Relaxed structures: amorphous Si72B18H10 at 2.249 g/cm³

A learned potential made each cell by melting and quenching, and DFT then relaxed it at 0 K.

A cell of the glass, at a fixed density (B19H11Si77), relaxed in r2SCAN+rVV10:
107
Lattice="12.0657 0 0 0 12.0657 0 0 0 12.0657" pbc="T T T"
Si 5.454 3.184 0.037
Si 2.985 0.741 0.112
Si 8.349 4.438 0.133
Si 10.581 5.265 0.224
Si 1.5 6.499 0.436
H 8.557 7.54 0.509
B 10.165 12.035 0.631
Si 6.615 11.16 0.797
Si 4.564 8.485 1.058
B 8.317 8.698 1.091
Si 11.529 10.731 1.344
Si 2.967 4.961 1.45
Si 11.543 3.447 1.501
Si 11.45 6.985 1.546
Si 8.43 0.454 1.629
Si 4.976 6.222 1.778
Si 8.163 2.821 1.902
Si 10.168 8.873 1.923
H 7.513 8.408 1.956
Si 5.887 3.043 2.308
Si 4.997 10.385 2.346
Si 3.29 12.03 2.326
Si 1.226 4.394 2.841
Si 1.086 11.413 3.032
Si 9.976 3.226 3.331
H 7.609 5.571 3.309
Si 4.52 1.624 3.506
Si 6.181 5.127 3.459
Si 0.125 6.37 3.611
Si 8.214 0.034 3.98
H 3.79 7.627 4.07
Si 9.811 8.593 4.256
Si 5.746 9.491 4.382
Si 0.225 0.937 4.547
Si 10.008 1.294 4.75
Si 1.137 3.081 4.755
Si 10.728 4.948 4.795
Si 6.259 0.96 4.938
B 4.549 7.969 4.959
Si 8.026 9.979 5.003
Si 1.466 10.076 4.989
H 8.175 3.666 5.114
Si 0.021 8.244 5.117
Si 3.358 2.703 5.21
Si 9.104 6.613 5.329
B 5.845 4.649 5.38
H 1.878 5.904 5.358
B 7.222 3.763 5.837
Si 3.587 9.455 5.908
B 4.319 4.282 5.978
B 0.104 4.258 6.066
Si 4.889 6.396 6.103
Si 5.005 11.422 6.131
B 1.353 5.46 6.356
Si 1.033 11.872 6.453
Si 7.244 5.773 6.561
Si 3.164 0.812 6.656
H 6.788 8.724 6.936
B 7.597 9.635 6.938
Si 6.759 2.209 6.952
B 3.447 5.275 6.978
Si 9.827 1.233 7.138
Si 0.47 7.132 7.188
H 2.202 5.081 7.322
Si 10.206 7.058 7.369
Si 11.569 3.092 7.554
Si 6.771 11.227 7.754
B 7.948 0.859 7.889
Si 9.079 9.03 8.057
Si 11.558 0.043 8.268
Si 3.216 9.758 8.297
B 3.268 1.555 8.49
Si 8.661 5.64 8.509
Si 5.018 2.587 8.567
Si 4.353 4.873 8.719
Si 1.444 2.457 8.821
Si 1.582 8.188 9.094
Si 10.452 4.301 9.285
Si 10.573 10.203 9.408
Si 3.032 11.87 9.449
Si 5.228 10.404 9.459
Si 8.629 7.576 9.808
Si 8.283 0.971 9.882
Si 2.47 4.146 10.012
B 0.078 9.133 10.037
Si 0.378 1.031 10.304
Si 4.675 6.572 10.345
Si 6.185 1.804 10.427
B 11.501 5.628 10.427
Si 10.891 7.57 10.462
B 1.127 5.686 10.627
B 2.452 6.892 10.557
Si 9.36 2.836 10.764
B 1.714 11.838 10.999
Si 5.815 8.755 11.106
Si 9.141 11.129 11.105
H 1.344 4.581 11.209
Si 5.056 12.05 11.241
B 7.784 8.099 11.558
Si 0.929 10.113 11.555
H 6.838 7.323 11.792
H 10.555 8.141 11.819
Si 6.095 5.37 11.925
B 7.723 9.791 11.889
Si 10.965 1.688 12.034
Si 3.18 3.119 12.009
Si 2.536 8.481 12.046

A cell of the glass, at a fixed density (B19H11Si77), relaxed in r2SCAN+rVV10:
107
Lattice="12.0657 0 0 0 12.0657 0 0 0 12.0657" pbc="T T T"
B 0.286 8.079 0.002
H 1.14 8.934 0.046
H 3.39 4.745 0.313
Si 10.417 3.768 0.417
B 2.578 5.66 0.438
Si 6.106 7.03 0.517
Si 9.672 10.366 0.504
Si 7.339 11.012 0.621
Si 9.903 6.625 0.945
Si 3.007 0.687 1.067
Si 3.936 9.138 1.098
B 11.411 7.783 1.374
Si 6.267 9.127 1.516
H 2.287 5.923 1.582
B 7.179 2.259 1.663
Si 0.167 3.488 1.921
B 6.222 5.656 1.91
B 6.923 0.464 1.955
Si 11.626 1.161 1.968
Si 5.093 1.236 2.182
Si 8.807 3.409 2.242
Si 8.179 5.778 2.216
Si 6.008 3.726 2.356
Si 1.402 0.133 2.873
B 8.04 1.246 2.924
H 3.423 3.187 2.873
Si 9.462 10.224 2.911
Si 11.324 8.738 3.167
Si 9.866 0.442 3.263
Si 3.298 9.286 3.302
B 4.432 2.847 3.448
Si 5.429 5.957 3.712
Si 7.039 9.568 3.669
Si 0.633 4.649 3.942
Si 1.128 10.027 3.899
Si 3.532 7.133 4.265
B 5.52 4.024 4.384
Si 8.704 6.353 4.409
Si 4.902 10.647 4.432
Si 8.831 4 4.542
Si 4.227 1.002 4.72
Si 1.874 1.208 4.903
Si 7.827 1.605 4.881
Si 6.801 7.576 4.965
Si 1.438 6.797 5.143
Si 10.631 7.541 5.102
B 4.157 3.256 5.183
B 6.967 3.402 5.189
Si 2.192 3.616 5.363
Si 11.007 3.825 5.357
Si 9.92 0.749 5.582
H 7.547 10.901 5.775
B 5.557 3.67 6.136
Si 1.551 9.12 6.141
Si 4.738 7.321 6.318
B 4.785 2.074 6.362
B 6.499 2.177 6.387
Si 3.917 9.609 6.369
Si 11.253 5.769 6.543
Si 8.872 10.98 6.481
Si 9.526 8.799 6.765
Si 11.206 2.133 6.97
Si 1.486 5.351 7
Si 1.245 0.971 7.142
Si 7.594 7.425 7.222
Si 5.639 5.193 7.49
Si 9.244 5.781 7.725
Si 3.548 1.335 7.779
H 10.37 8.81 8.009
Si 4.134 11.118 8.103
Si 7.235 1.798 8.247
H 10.828 11.902 8.423
Si 8.122 11.666 8.531
Si 7.94 4.111 8.595
Si 0.837 9.581 8.567
Si 9.686 2.505 8.83
Si 0.191 11.794 8.854
Si 6.193 10.475 9.031
Si 2.438 6.141 9.059
Si 6.294 8.122 9.056
Si 4.221 4.656 9.35
Si 10.598 6.204 9.59
Si 3.941 7.875 9.629
Si 2.901 9.97 9.699
H 9.021 11.472 9.704
Si 3.765 2.409 9.821
H 11.755 3.984 9.917
Si 11.544 8.289 10.186
Si 5.929 1.658 10.282
H 4.983 5.102 10.563
B 0.591 0.365 10.742
Si 8.084 4.734 10.827
B 11.657 4.856 10.752
Si 7.546 7.057 10.765
Si 5.808 11.507 11.034
Si 9.655 1.957 11.147
Si 1.092 6.294 11.074
B 9.547 7.289 11.08
H 1.234 11.491 11.171
Si 1.948 1.863 11.287
B 9.999 5.412 11.346
Si 7.459 2.641 11.749
Si 3.637 10.941 11.756
Si 3.861 7.177 11.896
Si 11.014 0.254 11.953
B 10.493 8.523 11.981
Si 1.276 4.04 12.059

A cell of the glass, at a fixed density (B20H10Si78), relaxed in r2SCAN+rVV10:
108
Lattice="12.1294 0 0 0 12.1294 0 0 0 12.1294" pbc="T T T"
Si 4.253 9.573 0.051
Si 0.099 11.328 0.145
Si 2.83 1.078 0.296
Si 2.233 6.273 0.349
Si 9.888 10.995 0.323
Si 4.286 2.906 0.372
Si 5.731 7.797 0.449
Si 5.887 11.284 0.532
Si 0.593 1.493 0.772
Si 9.508 1.069 1.061
H 7.931 4.377 1.201
Si 2.858 4.375 1.575
H 10.142 3.844 1.861
B 1.777 7.455 1.931
Si 4.118 0.086 1.951
Si 5.739 2 2.035
Si 10.589 7.717 2.087
Si 0.89 9.999 2.108
H 1.774 3.6 2.249
Si 3.267 9.939 2.179
Si 9.522 9.864 2.316
Si 7.323 10.832 2.434
H 11.872 4.697 2.494
H 2.831 7.606 2.519
Si 7.779 0.977 2.581
Si 11.315 1.216 2.615
Si 5.712 7.035 2.701
B 0.42 8.037 2.686
B 10.748 4.371 2.787
Si 4.157 5.344 3.204
Si 9.646 5.923 3.337
Si 11.284 11.089 3.398
Si 5.762 3.739 3.605
Si 7.333 5.567 3.702
Si 4.679 8.836 3.801
Si 10.726 2.894 4.129
Si 4.171 0.219 4.293
Si 5.92 10.7 4.294
H 0.993 4.823 4.389
H 3.418 5.718 4.453
Si 8.686 1.775 4.632
H 9.66 8.596 4.602
Si 1.086 8.06 4.738
Si 5.025 2.238 5.216
Si 0.662 5.876 5.388
B 9.359 7.933 5.554
Si 3.313 8.283 5.576
Si 10.473 6.085 5.705
H 6.814 8.381 5.701
Si 11.195 10.733 5.769
Si 7.351 5.871 6.03
H 4.857 4.107 6.203
B 7.755 7.806 6.192
Si 2.573 11.976 6.22
Si 9.912 0.605 6.27
Si 6.974 1.558 6.276
Si 11.735 2.529 6.3
Si 6.877 11.362 6.3
Si 3.394 1.95 6.825
Si 0.075 8.852 6.823
Si 0.237 0.288 6.923
B 10.487 7.865 6.899
Si 5.486 5.097 7.139
B 8.933 8.637 7.091
Si 8.924 10.639 7.085
Si 3.455 9.988 7.157
Si 9.044 4.812 7.258
Si 3.778 6.64 7.268
Si 1.8 5.443 7.369
Si 1.554 3.168 7.473
Si 9.846 2.651 7.831
B 7.82 7.59 7.977
Si 5.546 10.575 8.046
Si 10.694 6.252 8.189
Si 7.513 1.999 8.535
B 9.547 7.866 8.501
B 1.02 8.587 8.712
B 8.742 6.283 8.811
B 2.736 9.079 8.816
Si 4.287 2.141 8.956
Si 5.97 3.729 8.966
Si 0.684 6.552 9.046
Si 6.389 8.554 9.041
Si 11.557 0.039 9.268
Si 4.246 7.677 9.345
Si 9.25 11.406 9.309
Si 2.03 2.377 9.658
Si 4.839 12.115 9.693
B 0.044 9.584 9.788
Si 10.857 2.261 9.943
B 1.677 9.572 10.007
B 7.825 0.777 10.115
Si 10.375 8.81 10.179
Si 2.483 0.074 10.311
B 0.757 11.058 10.396
B 3.185 9.171 10.492
Si 8.643 6.22 10.834
B 7.794 11.251 10.783
B 8.864 9.999 10.935
B 6.417 0.007 10.959
Si 7.5 8.339 11.116
Si 8.887 2.178 11.237
Si 0.433 3.256 11.166
Si 5.551 4.34 11.157
Si 0.388 5.674 11.213
Si 4.334 6.374 11.313
Si 7.799 4.274 11.843
Si 10.638 7.02 11.848

A cell of the glass, at a fixed density (B19H11Si77), relaxed in r2SCAN+rVV10:
107
Lattice="12.0657 0 0 0 12.0657 0 0 0 12.0657" pbc="T T T"
Si 9.869 0.256 0.379
Si 1.742 2.201 0.431
Si 2.147 11.941 0.664
H 6.962 4.739 0.934
Si 5.49 7.183 0.865
H 4.848 1.233 1.007
B 5.824 5.109 1.031
H 7.951 2.652 1.057
B 3.165 3.404 1.071
Si 11.78 3.043 1.186
B 2.629 5.188 1.207
Si 3.258 7.173 1.481
Si 11.702 11.505 1.52
B 4.301 4.423 1.627
Si 0.598 5.177 1.63
Si 11.779 9.061 1.706
Si 8.376 1.444 1.826
Si 9.65 8.143 1.798
Si 7.325 10.228 1.901
B 5.953 8.778 2.109
B 4.736 0.967 2.192
H 8.62 4.724 2.344
H 9.704 6.743 2.31
Si 3.553 11.427 2.45
Si 6.527 0.275 2.65
B 4.179 9.528 2.67
H 6.418 3.452 2.752
B 5.509 4.234 2.828
Si 4.032 2.736 2.858
B 3.035 8.298 3.069
Si 11.558 1.866 3.322
B 11.201 10.547 3.282
B 0.121 12.013 3.356
Si 1.175 8.782 3.51
Si 9.287 9.881 3.478
Si 11.458 5.427 3.616
Si 9.218 4.459 3.683
B 5.515 9.466 3.679
Si 5.969 7.54 3.842
Si 9.318 2.061 3.859
Si 2.009 11.834 4.143
B 4.125 8.619 4.272
B 0.489 10.575 4.363
Si 5.615 5.319 4.489
Si 0.379 3.601 4.604
Si 6.4 11.043 4.589
Si 2.698 3.261 4.79
Si 0.221 7.165 4.938
B 8.282 10.554 5.191
Si 7.871 5.196 5.448
Si 7.719 7.519 5.363
B 9.1 9.003 5.404
Si 8.762 0.474 5.573
Si 2.264 1.273 5.932
Si 3.728 5.018 5.995
Si 4.095 9.006 6.232
Si 10.815 8.403 6.251
Si 12.058 10.349 6.272
Si 1.787 6.34 6.587
B 7.968 9.477 6.559
Si 11.287 3.597 6.674
Si 5.253 11.017 6.654
Si 10.637 12.032 6.832
Si 6.093 8.042 7.012
Si 8.914 3.768 7.063
Si 0.209 1.564 7.163
Si 3.967 0.73 7.434
Si 7.768 1.731 7.364
B 6.713 9.922 7.556
Si 2.578 8.171 7.781
H 9.23 6.37 7.923
Si 4.878 4.558 8.032
Si 0.129 5.307 7.96
Si 10.566 6.986 8.09
Si 1.271 10.034 8.177
Si 5.578 2.254 8.292
B 8.313 9.597 8.288
H 8.919 4.307 8.456
Si 6.242 6.42 8.749
Si 9.782 10.882 8.704
H 8.377 8.49 8.78
H 7.632 5.927 8.943
Si 2.507 11.878 9.032
Si 8.778 0.813 9.267
Si 0.545 1.173 9.407
Si 6.376 9.97 9.499
Si 11.657 9.964 9.828
Si 3.593 4.277 9.918
Si 4.113 10.085 9.939
Si 3.374 7.88 9.958
Si 0.087 4.587 10.216
Si 1.739 2.928 10.295
Si 10.789 7.827 10.266
Si 10.507 1.586 10.595
Si 5.656 7.773 10.603
Si 7.096 11.964 10.552
Si 5.452 1.601 10.676
Si 3.771 12.009 11.076
Si 2.279 5.58 11.287
H 7.812 7.478 11.344
Si 10.266 3.744 11.48
Si 8.973 8.372 11.636
Si 0.103 6.54 11.717
Si 4.865 3.682 11.798
Si 1.964 8.087 11.812
Si 0.774 10.147 11.86
Si 8.385 10.615 11.958

A cell of the glass, at a fixed density (B19H11Si77), relaxed in r2SCAN+rVV10:
107
Lattice="12.0657 0 0 0 12.0657 0 0 0 12.0657" pbc="T T T"
Si 9.596 11.992 0.216
Si 3.392 11.523 0.287
B 2.628 8.325 0.373
H 7.482 3.292 0.456
B 0.251 9.919 0.661
Si 10.307 9.86 0.695
Si 7.426 0.597 0.791
Si 0.354 3.86 0.938
B 3.682 9.628 0.965
Si 0.889 1.593 1.089
B 1.057 8.464 1.165
B 7.493 2.504 1.371
H 0.424 7.471 1.417
Si 5.577 9.32 1.639
Si 2.258 5.04 1.727
Si 5.609 6.939 1.841
Si 10.801 0.944 1.882
B 2.51 8.876 2.036
B 2.758 10.656 2.104
H 7.942 5.808 2.217
H 9.62 6.857 2.181
B 1.138 9.929 2.166
Si 7.063 11.03 2.428
Si 9.156 2.546 2.506
Si 6.037 2.885 2.684
Si 3.65 3.385 2.708
Si 10.922 4.037 2.71
Si 9.179 10.07 2.791
B 7.067 6.213 2.926
Si 3.625 7.557 3.117
Si 1.933 1.844 3.206
Si 10.352 6.226 3.308
Si 1.601 6.37 3.634
Si 10.706 11.562 3.709
Si 2.784 11.799 3.831
H 8.875 2.169 3.938
Si 5.26 8.881 4.01
Si 0.362 10.018 3.961
Si 6.508 4.707 4.079
Si 11.884 7.752 4.214
B 6.27 11.52 4.237
Si 7.181 7.639 4.277
Si 0.012 2.78 4.428
Si 5.74 1.534 4.564
Si 4.33 4.357 4.694
B 4.618 11.929 4.715
Si 8.934 9.064 4.893
B 5.328 10.448 5.174
B 1.708 10.708 5.269
Si 3.066 6.102 5.382
Si 11.073 0.876 5.522
Si 9.733 5.728 5.552
Si 7.396 10.6 5.775
Si 7.609 4.884 6.142
Si 10.562 7.847 6.142
Si 7.281 0.838 6.201
Si 11.501 4.328 6.163
B 4.227 11.191 6.326
Si 4.633 2.875 6.511
Si 6.762 7.083 6.516
B 2.74 10.339 6.475
Si 4.386 7.379 6.81
Si 0.701 11.767 6.789
Si 1.379 5.377 6.856
Si 9.383 1.356 7.079
Si 5.63 9.918 7.192
Si 5.182 0.593 7.324
Si 2.547 3.402 7.489
Si 6.249 3.956 7.855
Si 2.875 8.848 7.856
Si 10.316 3.377 7.99
Si 1.458 1.475 8.136
Si 11.308 8.352 8.301
Si 1.263 7.169 8.385
Si 4.827 5.766 8.48
Si 7.625 7.917 8.554
Si 11.809 10.65 8.728
Si 9.657 11.678 8.694
Si 8.068 10.068 9.439
Si 11.84 2.364 9.456
Si 3.202 4.333 9.488
Si 9.639 7.229 9.521
H 3.087 11.513 9.478
Si 5.157 1.289 9.635
B 6.401 2.868 9.578
Si 5.866 10.851 9.588
Si 9.859 4.927 9.787
Si 4.138 9.254 9.803
Si 2.834 0.884 9.895
Si 5.695 7.441 9.898
H 7.479 2.612 10.016
Si 1.619 5.822 10.254
Si 10.112 1.108 10.396
H 9.104 2.201 10.525
Si 5.246 4.116 10.56
H 8.669 4.546 10.603
H 0.74 8.388 10.683
Si 11.929 4.33 10.766
Si 0.991 10.939 11.024
Si 8.991 8.703 11.222
B 2.959 9.63 11.363
B 1.262 8.998 11.569
Si 5.582 12.057 11.583
B 1.869 0.582 11.683
Si 5.284 6.12 11.766
Si 2.987 6.429 12.042
H 7.836 8.129 11.983

A cell of the glass, at a fixed density (B20H10Si77), relaxed in r2SCAN+rVV10:
107
Lattice="12.0823 0 0 0 12.0823 0 0 0 12.0823" pbc="T T T"
H 8.409 3.181 0.042
B 10.692 6.562 0.129
B 7.867 5.778 0.191
B 8.806 4.244 0.407
B 10.591 4.704 0.389
Si 4.69 12.067 0.525
Si 5.286 9.772 0.933
Si 1.787 8.264 0.991
Si 1.202 1.83 1.114
Si 2.76 3.512 1.285
Si 5.064 2.97 1.365
B 9.893 7.306 1.495
Si 4.667 6.202 1.587
B 8.195 6.854 1.561
B 10.87 5.828 1.722
B 8.078 5.097 1.789
H 10.267 8.383 1.826
B 9.734 4.449 1.89
Si 7.467 10.417 1.869
B 5.204 1.129 2.148
Si 3.886 8.346 2.137
Si 10.896 11.752 2.212
H 11.93 5.831 2.266
Si 6.263 4.648 2.484
Si 6.907 8.092 2.537
H 10.039 3.509 2.552
B 9.384 5.993 2.666
Si 6.97 0.437 2.826
Si 2.877 5.204 2.754
Si 0.868 0.56 2.985
Si 0.631 8.772 2.996
Si 9.273 1.122 3.091
H 1.624 6.119 3.19
Si 2.011 10.658 3.392
Si 3.846 0.602 3.451
Si 10.626 9.892 3.641
Si 8.294 9.389 4.016
Si 5.117 8.482 4.133
B 6.873 10.941 4.157
B 5.277 10.493 4.348
B 3.7 11.059 4.499
Si 1.412 7.241 4.569
Si 9.703 5.962 4.746
Si 10.419 2.134 4.827
Si 5.98 4.421 4.791
Si 3.63 4.652 4.824
Si 0.606 1.538 5.042
B 2.256 10.565 5.414
H 2.198 9.37 5.65
Si 7.21 0.051 5.746
Si 8.473 7.694 5.745
Si 2.23 3.042 5.783
Si 11.814 6.191 5.768
Si 6.171 2.284 5.891
Si 3.272 6.708 5.867
B 5.005 7.628 5.946
Si 10.856 10.572 5.877
Si 9.526 3.87 6.047
Si 9.5 0.385 6.063
Si 6.546 6.363 6.218
Si 0.804 11.623 6.32
Si 3.898 11.075 6.536
Si 4.1 2.274 6.99
Si 0.83 4.493 6.974
Si 5.01 9.17 7.206
Si 9.886 8.933 7.273
Si 7.754 3.113 7.4
Si 6.756 10.688 7.647
B 3.978 0.502 7.787
Si 2.431 5.916 7.849
Si 11.284 7.196 7.944
Si 10.996 3.656 8.048
H 2.839 0.343 8.182
Si 8.982 1.205 8.205
Si 7.357 5.286 8.249
Si 4.033 4.279 8.312
Si 9.722 5.545 8.722
Si 0.777 11.505 8.663
Si 8.592 9.968 8.897
Si 5.267 11.782 9.067
Si 1.274 7.433 9.204
Si 4.341 9.654 9.423
Si 1.936 9.652 9.573
B 8.928 11.875 9.566
Si 1.728 1.223 9.819
Si 11.609 2.207 9.903
Si 5.657 4.877 9.876
Si 10.897 12.079 9.934
Si 3.219 3.01 10.055
Si 6.243 0.671 10.922
Si 8.068 8.677 10.864
Si 9.455 5.521 11.001
Si 5.666 8.563 11.036
B 8.225 0.278 11.094
Si 5.364 2.846 11.086
Si 4.56 6.491 11.301
Si 2.148 6.676 11.28
Si 1.9 4.382 11.42
H 11.597 7.093 11.644
H 8.789 1.176 11.688
H 6.789 5.765 11.779
Si 1.235 10.153 11.798
Si 2.309 0.192 11.907
Si 11.933 3.364 11.866
B 8.95 7.206 12.044
Si 8.722 10.615 11.976
Si 11.079 10.987 12.047
